Relaxed structures from a DFT study of (3-aminopropyl)triethoxysilane adsorbed on hydroxylated monoclinic ZrO2(-111), with 4.5 bridging OH per nm²

They can include metastable forms and reference structures, such as a clean host or a free molecule. Learned potentials proposed many of the starting structures, and made any amorphous part.

A slab (C9H35NO81SiZr36), relaxed in r2SCAN+rVV10 with the first 45 atoms held:
163
Lattice="11.9703 0 0 -4.9808 11.1149 0 0 0 34" pbc="T T F"
H 0.136 2.003 5.001
H 6.455 5.707 5.001
H 0.808 9.414 5
H 7.439 2.711 5.131
H 1.79 6.416 5.131
H -3.862 10.115 5.135
O -0.314 2.757 5.399
O 6.005 6.461 5.4
O 0.357 10.167 5.4
O 7.946 3.331 5.665
O 2.297 7.037 5.664
O -3.355 10.739 5.665
O 10.665 0.424 6.316
O 5.014 4.129 6.315
O -0.636 7.834 6.316
O 4.149 0.677 6.63
O 8.146 0.699 6.563
Zr 9.684 2.355 6.648
O -1.501 4.382 6.631
O 2.496 4.404 6.561
Zr 4.033 6.059 6.648
O -3.155 8.109 6.562
O 4.819 8.087 6.63
Zr -1.617 9.764 6.647
Zr 3.741 2.632 7.046
Zr -1.91 6.337 7.046
Zr 4.411 10.042 7.046
Zr 6.226 0.108 7.101
Zr 0.575 3.813 7.1
Zr 6.894 7.518 7.101
O 1.75 2.014 7.175
O 8.07 5.719 7.178
O 2.42 9.424 7.178
Zr 0.501 0.4 7.405
Zr 6.821 4.106 7.405
Zr 1.17 7.811 7.405
O 5.89 2.14 7.743
O 0.24 5.845 7.743
O 6.559 9.55 7.743
O -0.659 2.231 8.026
O 5.661 5.936 8.027
O 0.011 9.641 8.027
O 8.57 3.07 8.241
O 2.919 6.775 8.241
O -2.731 10.48 8.24
O 3.796 3.021 8.977
O -1.861 6.696 8.997
O 4.47 10.428 8.987
O 6.681 0.182 9.305
O 1.025 3.908 9.314
O 7.358 7.595 9.329
O 0.239 0.309 9.544
O 6.567 4.027 9.543
O 0.91 7.723 9.544
Zr 5.562 2.028 9.837
Zr -0.095 5.735 9.847
Zr 6.229 9.443 9.854
O 4.251 0.46 10.029
O 4.92 7.878 10.018
O -1.408 4.166 10.057
Zr -0.274 2.334 10.161
Zr 6.041 6.041 10.176
Zr 0.387 9.742 10.166
Zr 8.613 3.541 10.288
Zr 2.971 7.271 10.256
Zr -2.679 10.955 10.251
O 9.75 1.728 10.441
O 4.089 5.447 10.412
O -1.569 9.122 10.4
Zr 8.421 0.162 10.573
Zr 2.776 3.875 10.569
Zr -2.878 7.557 10.601
O 1.802 1.869 10.844
O 8.095 5.551 10.928
O 2.451 9.292 10.881
O 7.295 1.987 11.07
O 1.652 5.712 11.113
O -4.002 9.399 11.118
O 4.545 2.93 11.406
O 5.21 10.308 11.448
O -1.095 6.598 11.458
O -0.181 2.817 12.178
O 6.094 6.536 12.208
O 0.423 10.159 12.192
O 3.33 7.388 12.398
O -2.305 11.055 12.386
O 8.95 3.621 12.521
O 8.104 0.053 12.681
O 2.441 3.749 12.667
O -3.208 7.453 12.699
Zr 1.556 1.76 12.988
Zr 2.182 9.191 13.028
Zr 7.819 5.473 13.077
O 0.257 0.19 13.238
Zr 2.147 5.802 13.307
O 0.944 7.585 13.34
Zr -3.555 9.489 13.326
Zr 7.717 2.012 13.384
Zr 4.574 3.252 13.352
O 6.586 3.845 13.393
Zr -1.06 6.971 13.399
Zr 5.255 10.72 13.391
O 5.709 1.423 13.61
O 4.169 5.241 13.732
Zr -1.241 3.584 13.765
Zr 4.979 7.28 13.789
O -1.482 8.91 13.836
Zr -0.689 10.956 13.766
O 9.823 1.586 13.903
O 0.209 5.188 13.866
O 6.489 8.945 13.857
O 3.301 1.775 14.132
O -2.334 5.449 14.129
O 3.989 9.198 14.117
O 0.527 2.541 14.731
O 6.671 6.295 14.742
O 1.084 10.053 14.767
O -2.686 10.574 15.027
O 3.061 6.84 15.056
H 1.062 3.194 15.194
H 1.625 10.726 15.203
H 1.844 0.243 15.365
O 7.714 1.974 15.446
H 2.613 7.603 15.441
H 7.049 6.516 15.613
H 5.532 3.804 15.768
H 6.892 2.201 15.887
H 9.292 2.707 15.967
N 10.129 3.309 16.052
H 3.777 3.834 16.121
H -1.102 2.719 16.425
H -2.01 7.522 16.375
H 7.763 8.762 16.42
H 9.047 5.018 16.483
C 4.774 3.759 16.56
H 4.957 5.863 16.94
C 9.812 4.411 16.969
H 4.854 2.807 17.088
H -1.279 5.055 17.076
H -1.886 9.14 17.053
C -2.305 8.148 17.22
O 7.555 6.927 17.276
C 8.158 8.235 17.292
C 5.018 4.921 17.494
O 6.307 4.76 18.089
H -1.881 7.721 18.13
H 8.517 3.206 18.165
H 7.827 8.769 18.188
C 9.323 3.927 18.328
H 4.265 4.946 18.288
Si 7.305 5.95 18.569
H 10.133 3.388 18.835
C 8.81 5.069 19.216
H -2.365 5.801 19.398
O 6.65 6.933 19.701
H 8.548 4.671 20.204
H 6.183 5.369 20.995
C 6.212 6.466 20.975
H 5.186 6.818 21.116
H 8.131 6.63 21.945
H 7.131 8.085 22.049
C 7.11 6.995 22.072
H 6.748 6.675 23.051

A slab (C9H35NO81SiZr36), relaxed in r2SCAN+rVV10 with the first 45 atoms held:
163
Lattice="11.9703 0 0 -4.9808 11.1149 0 0 0 34" pbc="T T F"
H 0.136 2.003 5.001
H 6.455 5.707 5.001
H 0.808 9.414 5
H 7.439 2.711 5.131
H 1.79 6.416 5.131
H -3.862 10.115 5.135
O -0.314 2.757 5.399
O 6.005 6.461 5.4
O 0.357 10.167 5.4
O 7.946 3.331 5.665
O 2.297 7.037 5.664
O -3.355 10.739 5.665
O 10.665 0.424 6.316
O 5.014 4.129 6.315
O -0.636 7.834 6.316
O 4.149 0.677 6.63
O 8.146 0.699 6.563
Zr 9.684 2.355 6.648
O -1.501 4.382 6.631
O 2.496 4.404 6.561
Zr 4.033 6.059 6.648
O -3.155 8.109 6.562
O 4.819 8.087 6.63
Zr -1.617 9.764 6.647
Zr 3.741 2.632 7.046
Zr -1.91 6.337 7.046
Zr 4.411 10.042 7.046
Zr 6.226 0.108 7.101
Zr 0.575 3.813 7.1
Zr 6.894 7.518 7.101
O 1.75 2.014 7.175
O 8.07 5.719 7.178
O 2.42 9.424 7.178
Zr 0.501 0.4 7.405
Zr 6.821 4.106 7.405
Zr 1.17 7.811 7.405
O 5.89 2.14 7.743
O 0.24 5.845 7.743
O 6.559 9.55 7.743
O -0.659 2.231 8.026
O 5.661 5.936 8.027
O 0.011 9.641 8.027
O 8.57 3.07 8.241
O 2.919 6.775 8.241
O -2.731 10.48 8.24
O 3.799 3.006 8.98
O -1.865 6.708 8.986
O 4.47 10.425 9.001
O 6.696 0.19 9.321
O 1.022 3.898 9.301
O 7.352 7.596 9.337
O 0.24 0.316 9.545
O 6.574 4.016 9.545
O 0.915 7.731 9.544
Zr 5.569 2.022 9.839
Zr -0.095 5.736 9.835
Zr 6.211 9.455 9.888
O 4.248 0.471 10.019
O 4.918 7.872 10.033
O -1.409 4.17 10.056
Zr -0.268 2.334 10.161
Zr 6.042 6.034 10.166
Zr 0.392 9.754 10.158
Zr 8.624 3.535 10.279
Zr 2.969 7.254 10.254
Zr -2.685 10.974 10.257
O 9.746 1.729 10.431
O 4.091 5.432 10.389
O -1.57 9.142 10.402
Zr 8.465 0.143 10.616
Zr 2.774 3.866 10.563
Zr -2.883 7.579 10.586
O 1.783 1.886 10.865
O 8.107 5.539 10.93
O 2.468 9.289 10.896
O 7.299 1.979 11.117
O 1.638 5.689 11.087
O -4.003 9.419 11.123
O 4.569 2.937 11.416
O -1.108 6.625 11.417
O 5.234 10.309 11.505
O -0.24 2.789 12.179
O 6.089 6.492 12.198
O 0.442 10.211 12.165
O 3.306 7.295 12.37
O -2.338 11.083 12.39
O 8.959 3.582 12.537
O 2.454 3.757 12.657
O -3.234 7.471 12.682
O 8.181 0.085 12.752
Zr 1.506 1.8 13.041
Zr 2.172 9.172 13.003
Zr 7.83 5.469 13.062
Zr 7.691 2.032 13.341
Zr 2.137 5.78 13.314
Zr -1.066 7.008 13.343
O 0.945 7.605 13.325
Zr -3.548 9.508 13.324
O 0.248 0.185 13.357
Zr 4.568 3.245 13.363
O 6.605 3.855 13.491
O 5.741 1.453 13.639
Zr 5.264 10.65 13.57
O 0.17 5.25 13.734
Zr -1.207 3.677 13.784
O 4.192 5.21 13.785
Zr 4.958 7.201 13.772
O -1.466 8.943 13.751
Zr -0.701 10.964 13.753
O 6.509 8.906 13.921
O 3.982 9.057 14
O 3.315 1.768 14.128
O -2.33 5.519 14.082
O 9.862 1.616 14.225
O 0.541 2.744 14.648
O 1.089 10.074 14.725
O 6.714 6.32 14.781
O 2.999 6.788 15.042
O -2.595 10.529 15.024
H 1.636 10.778 15.105
H 7.199 7.041 15.198
H 1.946 0.169 15.428
O 7.832 1.612 15.44
H 2.525 7.531 15.431
H 0.165 2.261 15.46
O 9.806 3.389 15.765
O 4.732 10.916 15.765
Si 9.626 1.585 16.049
H 7.157 1.851 16.079
H -0.191 5.206 16.296
H 5.118 8.992 16.298
H 2.612 9.295 16.297
H 9.263 5.262 16.361
O -0.631 1.624 16.523
C 4.644 9.876 16.736
H 7.087 10.801 16.713
C 9.816 4.416 16.774
H 1.257 1.011 16.868
C 0.236 0.693 17.128
C -0.749 4.83 17.158
C 3.228 9.546 17.157
H -0.198 3.986 17.572
H 5.237 10.147 17.613
H 7.329 3.04 17.663
H 9.287 4.055 17.653
H 2.753 10.384 17.669
H 3.24 8.693 17.84
C 9.014 1.663 17.88
H -0.795 5.623 17.909
H 6.856 1.372 17.972
C 7.601 2.137 18.232
H 9.146 0.678 18.336
H 9.721 2.298 18.418
C 0.165 0.676 18.646
H 0.955 0.031 19.039
H 11.178 0.308 19.016
H 0.311 1.682 19.041
C 7.421 2.467 19.712
H 7.732 4.487 19.686
H 6.348 2.56 19.941
N 8.189 3.664 20.063
H 7.807 1.635 20.309
H 8.218 3.788 21.067

A slab (C9H35NO81SiZr36), relaxed in r2SCAN+rVV10 with the first 45 atoms held:
163
Lattice="11.9703 0 0 -4.9808 11.1149 0 0 0 34" pbc="T T F"
H 0.136 2.003 5.001
H 6.455 5.707 5.001
H 0.808 9.414 5
H 7.439 2.711 5.131
H 1.79 6.416 5.131
H -3.862 10.115 5.135
O -0.314 2.757 5.399
O 6.005 6.461 5.4
O 0.357 10.167 5.4
O 7.946 3.331 5.665
O 2.297 7.037 5.664
O -3.355 10.739 5.665
O 10.665 0.424 6.316
O 5.014 4.129 6.315
O -0.636 7.834 6.316
O 4.149 0.677 6.63
O 8.146 0.699 6.563
Zr 9.684 2.355 6.648
O -1.501 4.382 6.631
O 2.496 4.404 6.561
Zr 4.033 6.059 6.648
O -3.155 8.109 6.562
O 4.819 8.087 6.63
Zr -1.617 9.764 6.647
Zr 3.741 2.632 7.046
Zr -1.91 6.337 7.046
Zr 4.411 10.042 7.046
Zr 6.226 0.108 7.101
Zr 0.575 3.813 7.1
Zr 6.894 7.518 7.101
O 1.75 2.014 7.175
O 8.07 5.719 7.178
O 2.42 9.424 7.178
Zr 0.501 0.4 7.405
Zr 6.821 4.106 7.405
Zr 1.17 7.811 7.405
O 5.89 2.14 7.743
O 0.24 5.845 7.743
O 6.559 9.55 7.743
O -0.659 2.231 8.026
O 5.661 5.936 8.027
O 0.011 9.641 8.027
O 8.57 3.07 8.241
O 2.919 6.775 8.241
O -2.731 10.48 8.24
O 3.8 3.019 8.99
O -1.853 6.723 8.979
O 4.459 10.406 8.994
O 6.687 0.185 9.328
O 1.033 3.887 9.306
O 7.347 7.611 9.31
O 0.242 0.315 9.544
O 6.561 4.016 9.544
O 0.917 7.731 9.542
Zr -0.085 5.733 9.839
Zr 6.226 9.438 9.845
Zr 5.558 2.034 9.853
O 4.25 0.469 10.021
O -1.398 4.166 10.03
O 4.912 7.871 10.053
Zr -0.281 2.333 10.167
Zr 6.051 6.039 10.158
Zr 0.39 9.744 10.174
Zr 8.623 3.55 10.253
Zr 2.964 7.241 10.286
Zr -2.68 10.972 10.256
O 9.733 1.716 10.405
O 4.102 5.433 10.443
O -1.561 9.15 10.408
Zr 8.422 0.15 10.596
Zr 2.771 3.87 10.582
Zr -2.873 7.578 10.571
O 8.124 5.576 10.848
O 1.787 1.881 10.885
O 2.449 9.253 10.926
O 7.299 1.992 11.118
O 1.646 5.693 11.073
O -3.999 9.412 11.11
O -1.095 6.638 11.412
O 5.215 10.307 11.444
O 4.549 2.903 11.454
O -0.236 2.764 12.19
O 6.149 6.531 12.167
O 0.438 10.226 12.203
O 8.988 3.651 12.391
O -2.32 11.078 12.396
O 3.301 7.32 12.523
O 8.082 0.042 12.698
O 2.461 3.763 12.692
O -3.192 7.458 12.669
Zr 1.516 1.778 13.027
Zr 7.876 5.478 13.006
Zr 2.171 9.17 13.065
O 0.273 0.18 13.327
Zr 7.759 2.079 13.321
O 6.584 3.884 13.278
Zr -3.512 9.501 13.321
Zr 4.589 3.307 13.396
Zr 2.08 5.725 13.416
Zr -1.072 6.956 13.357
O 0.935 7.567 13.42
Zr 5.256 10.674 13.382
O 0.073 5.135 13.641
O 9.827 1.503 13.805
Zr -1.354 3.544 13.768
Zr 5.091 7.297 13.75
O -1.466 8.942 13.772
O 6.508 8.909 13.793
Zr -0.684 10.966 13.787
O 5.835 1.508 13.878
O 4.173 5.284 13.937
O 3.329 1.781 14.112
O -2.337 5.463 14.128
O 3.977 9.166 14.134
O 6.837 6.308 14.68
O 0.422 2.634 14.768
O 1.043 10.023 14.789
O 8.646 3.128 15.043
O -2.621 10.56 15.043
H 0.956 3.309 15.207
H 1.557 10.699 15.244
H 1.898 0.204 15.419
H 8.202 3.883 15.445
H 6.677 5.71 15.428
O 2.062 5.76 15.473
H 6.022 3.071 15.817
H 1.191 5.943 15.834
H -2.996 7.531 15.943
N 4.55 7.182 16.051
H 3.545 7.315 16.155
H 4.708 6.21 16.306
H -1.308 7.235 16.416
H 3.789 4.136 16.501
H 5.112 9.107 16.588
H 6.392 7.906 16.674
C 5.808 3.401 16.837
C -2.324 7.396 16.791
H 3.91 2.417 16.883
C 5.339 8.087 16.903
O 6.398 4.715 16.96
H 9.141 5.316 16.995
C 4.321 3.402 17.115
H -2.317 8.314 17.379
H 6.337 2.72 17.508
C -2.771 6.215 17.618
H 4.116 3.613 18.168
O 7.916 6.509 18.188
Si 6.678 5.483 18.393
H -2.073 6.017 18.438
C 5.101 7.941 18.402
H 4.325 5.931 18.679
H 4.112 8.337 18.655
C 5.221 6.506 18.942
H 5.833 8.579 18.905
O 6.985 4.262 19.435
H 5.222 6.54 20.038
C 7.317 4.472 20.806
H 8.308 4.043 20.977
H 7.387 5.545 21.027
H 6.226 2.746 21.474
H 5.301 4.252 21.536
C 6.287 3.812 21.696
H 6.554 3.934 22.747

A slab (C9H35NO81SiZr36), relaxed in r2SCAN+rVV10 with the first 45 atoms held:
163
Lattice="11.9703 0 0 -4.9808 11.1149 0 0 0 34" pbc="T T F"
H 0.136 2.003 5.001
H 6.455 5.707 5.001
H 0.808 9.414 5
H 7.439 2.711 5.131
H 1.79 6.416 5.131
H -3.862 10.115 5.135
O -0.314 2.757 5.399
O 6.005 6.461 5.4
O 0.357 10.167 5.4
O 7.946 3.331 5.665
O 2.297 7.037 5.664
O -3.355 10.739 5.665
O 10.665 0.424 6.316
O 5.014 4.129 6.315
O -0.636 7.834 6.316
O 4.149 0.677 6.63
O 8.146 0.699 6.563
Zr 9.684 2.355 6.648
O -1.501 4.382 6.631
O 2.496 4.404 6.561
Zr 4.033 6.059 6.648
O -3.155 8.109 6.562
O 4.819 8.087 6.63
Zr -1.617 9.764 6.647
Zr 3.741 2.632 7.046
Zr -1.91 6.337 7.046
Zr 4.411 10.042 7.046
Zr 6.226 0.108 7.101
Zr 0.575 3.813 7.1
Zr 6.894 7.518 7.101
O 1.75 2.014 7.175
O 8.07 5.719 7.178
O 2.42 9.424 7.178
Zr 0.501 0.4 7.405
Zr 6.821 4.106 7.405
Zr 1.17 7.811 7.405
O 5.89 2.14 7.743
O 0.24 5.845 7.743
O 6.559 9.55 7.743
O -0.659 2.231 8.026
O 5.661 5.936 8.027
O 0.011 9.641 8.027
O 8.57 3.07 8.241
O 2.919 6.775 8.241
O -2.731 10.48 8.24
O 3.788 2.988 9.008
O -1.842 6.716 8.985
O 4.457 10.424 8.978
O 6.671 0.209 9.319
O 1.046 3.889 9.338
O 7.346 7.589 9.296
O 0.247 0.321 9.54
O 6.561 4.016 9.546
O 0.913 7.718 9.545
Zr 6.224 9.438 9.838
Zr 5.543 2.039 9.866
Zr -0.081 5.733 9.855
O -1.396 4.176 10.022
O 4.918 7.875 10.041
O 4.243 0.459 10.072
Zr -0.279 2.334 10.163
Zr 6.039 6.034 10.163
Zr 0.4 9.745 10.154
Zr 8.622 3.568 10.256
Zr 2.971 7.251 10.254
Zr -2.687 10.938 10.286
O 9.73 1.749 10.391
O 4.078 5.42 10.396
O -1.546 9.131 10.429
Zr 8.425 0.177 10.57
Zr 2.787 3.849 10.631
Zr -2.876 7.568 10.556
O 1.78 1.835 10.926
O 8.109 5.588 10.873
O 2.464 9.284 10.854
O 7.301 2.009 11.128
O 1.655 5.693 11.133
O -4.012 9.386 11.059
O -1.088 6.611 11.449
O 5.227 10.391 11.4
O 4.559 2.902 11.497
O -0.25 2.772 12.194
O 6.076 6.436 12.175
O 0.473 10.213 12.185
O 8.983 3.683 12.397
O 3.326 7.37 12.393
O -2.392 10.97 12.5
O 8.084 0.042 12.67
O 2.413 3.736 12.732
O -3.165 7.464 12.651
Zr 1.474 1.731 13.046
Zr 7.82 5.5 13.022
Zr 2.219 9.175 13.006
Zr 7.793 2.098 13.308
Zr 2.102 5.784 13.334
O 0.921 7.604 13.288
O 6.6 3.882 13.352
Zr -1.068 7.019 13.389
O 6.334 8.823 13.449
Zr -3.641 9.381 13.383
Zr 5.231 10.656 13.355
O 0.27 0.113 13.537
Zr 4.574 3.26 13.476
Zr -0.596 10.958 13.749
O 9.81 1.525 13.764
Zr -1.343 3.569 13.782
O 0.154 5.232 13.843
O 4.175 5.227 13.761
Zr 4.96 7.248 13.762
O 5.872 1.48 13.898
O 3.299 1.692 14.046
O -1.504 9.024 14.021
O -2.329 5.511 14.12
O 3.966 9.199 14.161
O 0.366 2.603 14.745
O 6.75 6.416 14.729
O 1.161 9.96 14.751
O 2.995 6.842 15.038
O 8.777 3.188 15.057
H 7.277 7.173 15.09
H 1.701 10.638 15.171
H 0.958 3.138 15.299
O -3.822 8.714 15.348
H 8.426 4.02 15.394
H 2.558 7.622 15.4
H 6.429 3.891 15.544
H -2.94 8.561 15.702
H 2.215 1.205 15.918
N 3.951 0.097 16.137
O 4.56 3.383 16.167
H 0.466 5.252 16.215
H 4.557 0.896 16.323
H -3.031 10.652 16.386
C 5.897 3.874 16.488
O 2.017 3.973 16.511
C 2.574 0.413 16.574
H -0.651 10.411 16.634
H 5.814 4.906 16.829
H 6.641 1.959 17.141
C 1.002 4.838 17.072
Si 3.389 3.594 17.32
H -0.389 3.232 17.436
C 6.611 2.996 17.487
H 7.646 3.329 17.586
H 1.495 5.658 17.598
C 2.411 0.87 18.015
C 0.067 4.065 17.975
H 1.353 1.121 18.138
O 3.764 4.879 18.245
H -0.73 4.721 18.332
C 3.27 2.078 18.418
H 6.15 3.027 18.478
H 4.302 1.75 18.589
H 2.611 0.04 18.703
H 0.594 3.667 18.847
H 6.241 5.629 19.043
H 5.071 6.939 19.229
H 2.925 2.43 19.398
C 4.252 4.983 19.575
C 5.39 5.977 19.63
H 4.579 4.005 19.946
H 3.426 5.315 20.215
H 5.717 6.118 20.662

A slab (H12O78Zr36), relaxed in r2SCAN+rVV10 with the first 45 atoms held:
126
Lattice="11.9703 0 0 -4.9808 11.1149 0 0 0 27" pbc="T T F"
H 0.136 2.003 5.001
H 6.455 5.707 5.001
H 0.808 9.414 5
H 7.439 2.711 5.131
H 1.79 6.416 5.131
H -3.862 10.115 5.135
O -0.314 2.757 5.399
O 6.005 6.461 5.4
O 0.357 10.167 5.4
O 7.946 3.331 5.665
O 2.297 7.037 5.664
O -3.355 10.739 5.665
O 10.665 0.424 6.316
O 5.014 4.129 6.315
O -0.636 7.834 6.316
O 4.149 0.677 6.63
O 8.146 0.699 6.563
Zr 9.684 2.355 6.648
O -1.501 4.382 6.631
O 2.496 4.404 6.561
Zr 4.033 6.059 6.648
O -3.155 8.109 6.562
O 4.819 8.087 6.63
Zr -1.617 9.764 6.647
Zr 3.741 2.632 7.046
Zr -1.91 6.337 7.046
Zr 4.411 10.042 7.046
Zr 6.226 0.108 7.101
Zr 0.575 3.813 7.1
Zr 6.894 7.518 7.101
O 1.75 2.014 7.175
O 8.07 5.719 7.178
O 2.42 9.424 7.178
Zr 0.501 0.4 7.405
Zr 6.821 4.106 7.405
Zr 1.17 7.811 7.405
O 5.89 2.14 7.743
O 0.24 5.845 7.743
O 6.559 9.55 7.743
O -0.659 2.231 8.026
O 5.661 5.936 8.027
O 0.011 9.641 8.027
O 8.57 3.07 8.241
O 2.919 6.775 8.241
O -2.731 10.48 8.24
O 3.797 3.013 8.988
O -1.853 6.718 8.988
O 4.467 10.423 8.988
O 6.686 0.196 9.318
O 1.035 3.9 9.317
O 7.355 7.606 9.318
O 0.242 0.315 9.546
O 6.561 4.02 9.546
O 0.911 7.725 9.546
Zr 5.562 2.031 9.844
Zr -0.088 5.735 9.844
Zr 6.231 9.441 9.844
O 4.246 0.464 10.011
O -1.404 4.168 10.011
O 4.916 7.873 10.011
Zr -0.284 2.34 10.171
Zr 6.036 6.045 10.171
Zr 0.386 9.75 10.171
Zr 8.619 3.557 10.263
Zr 2.969 7.262 10.262
Zr -2.681 10.967 10.262
O 9.742 1.726 10.42
O 4.092 5.431 10.42
O -1.559 9.136 10.42
Zr 8.424 0.159 10.586
Zr 2.774 3.864 10.585
Zr -2.876 7.569 10.585
O 1.776 1.875 10.884
O 8.096 5.58 10.885
O 2.446 9.285 10.885
O 7.302 1.995 11.112
O 1.652 5.699 11.111
O -3.999 9.405 11.111
O 4.539 2.881 11.44
O -1.111 6.585 11.44
O 5.209 10.29 11.441
O -0.226 2.837 12.197
O 6.094 6.542 12.197
O 0.444 10.246 12.197
O 8.998 3.661 12.395
O 3.347 7.366 12.395
O -2.303 11.071 12.395
O 8.096 0.049 12.69
O 2.446 3.754 12.69
O -3.205 7.459 12.69
Zr 1.528 1.781 13.024
Zr 7.848 5.486 13.024
Zr 2.198 9.19 13.024
O 0.27 0.178 13.252
Zr 7.766 2.085 13.328
O 6.59 3.883 13.253
Zr 2.116 5.79 13.327
O 0.939 7.588 13.252
Zr -3.534 9.496 13.327
Zr 4.602 3.261 13.378
Zr -1.049 6.966 13.378
Zr 5.271 10.671 13.379
O 9.84 1.515 13.796
Zr -1.349 3.541 13.788
O 4.19 5.22 13.797
Zr 4.97 7.246 13.789
O -1.461 8.925 13.796
Zr -0.68 10.951 13.789
O 5.845 1.493 13.868
O 0.194 5.199 13.868
O 6.514 8.904 13.868
O 3.326 1.764 14.116
O -2.325 5.469 14.116
O 3.995 9.173 14.116
O 0.394 2.563 14.763
O 6.714 6.268 14.763
O 1.062 9.971 14.764
O 8.651 3.14 15.03
O 2.999 6.845 15.029
O -2.65 10.551 15.029
H 0.903 3.186 15.292
H 7.223 6.892 15.292
H 1.571 10.591 15.296
H 1.879 0.187 15.429
H 8.198 3.891 15.431
H 2.547 7.596 15.43

The free adsorbate (C9H23NO3Si), relaxed in r2SCAN+rVV10:
37
C9H23NO3Si
N 2.701 -2.519 -2.28
C 2.178 -1.442 -1.442
C 1.623 -1.876 -0.087
C 1.13 -0.703 0.771
Si -0.319 0.242 0.092
O 0.008 1.19 -1.192
C 0.308 2.583 -1.163
C 1.654 2.861 -0.528
O -1.384 -0.903 -0.378
C -2.625 -0.593 -1.013
C -3.302 -1.879 -1.423
O -0.954 1.259 1.213
C -1.403 0.829 2.494
C -0.468 1.321 3.577
H 3.412 -3.036 -1.774
H 1.962 -3.182 -2.485
H 2.982 -0.714 -1.287
H 1.404 -0.919 -2.01
H 0.801 -2.58 -0.25
H 2.406 -2.425 0.45
H 1.95 0.003 0.948
H 0.839 -1.073 1.762
H 0.299 2.919 -2.202
H -0.483 3.114 -0.626
H 2.441 2.302 -1.037
H 1.651 2.581 0.527
H 1.89 3.925 -0.592
H -2.438 0.042 -1.886
H -3.258 -0.028 -0.319
H -3.486 -2.509 -0.552
H -2.674 -2.434 -2.121
H -4.257 -1.669 -1.907
H -2.408 1.234 2.643
H -1.488 -0.265 2.526
H 0.531 0.903 3.445
H -0.836 1.03 4.563
H -0.392 2.409 3.543
